Relaxed crystal structures

NdMg2Rh (Cmcm), relaxed in r2SCAN:
{"group": "Cmcm", "cell": {"a": 4.161, "b": 10.285, "c": 8.347}, "sites": [["Nd", "4c", 0, 0.4369, 0.25], ["Rh", "4c", 0, 0.7311, 0.25], ["Mg", "8f", 0, 0.1556, 0.057]]}

NdMgNi2 (Pmma), relaxed in r2SCAN:
{"group": "Pmma", "cell": {"a": 5.127, "b": 4.03, "c": 7.242}, "sites": [["Nd", "2f", 0.25, 0.5, 0.7316], ["Mg", "2e", 0.25, 0, 0.3318], ["Ni", "2a", 0, 0, 0], ["Ni", "2f", 0.25, 0.5, 0.0969]]}

NdMg2Ru (Cmcm), relaxed in r2SCAN:
{"group": "Cmcm", "cell": {"a": 4.206, "b": 10.063, "c": 8.407}, "sites": [["Nd", "4c", 0, 0.4411, 0.25], ["Ru", "4c", 0, 0.7335, 0.25], ["Mg", "8f", 0, 0.1587, 0.0581]]}

NdCoAl2 (Cmcm), relaxed in r2SCAN:
{"group": "Cmcm", "cell": {"a": 4.055, "b": 10.607, "c": 6.983}, "sites": [["Nd", "4c", 0, 0.447, 0.25], ["Co", "4c", 0, 0.7146, 0.25], ["Al", "8f", 0, 0.1729, 0.0581]]}

NdMg2Ni (Cmcm), relaxed in r2SCAN:
{"group": "Cmcm", "cell": {"a": 3.766, "b": 24.998, "c": 3.865}, "sites": [["Nd", "4c", 0, 0.4344, 0.25], ["Ni", "4c", 0, 0.0299, 0.25], ["Mg", "4c", 0, 0.1509, 0.25], ["Mg", "4c", 0, 0.2848, 0.25]]}

NdMg2Ni (Cmcm), relaxed in r2SCAN:
{"group": "Cmcm", "cell": {"a": 3.719, "b": 22.208, "c": 4.352}, "sites": [["Nd", "4c", 0, 0.124, 0.25], ["Ni", "4c", 0, 0.3371, 0.25], ["Mg", "4c", 0, 0.4578, 0.25], ["Mg", "4c", 0, 0.7513, 0.25]]}
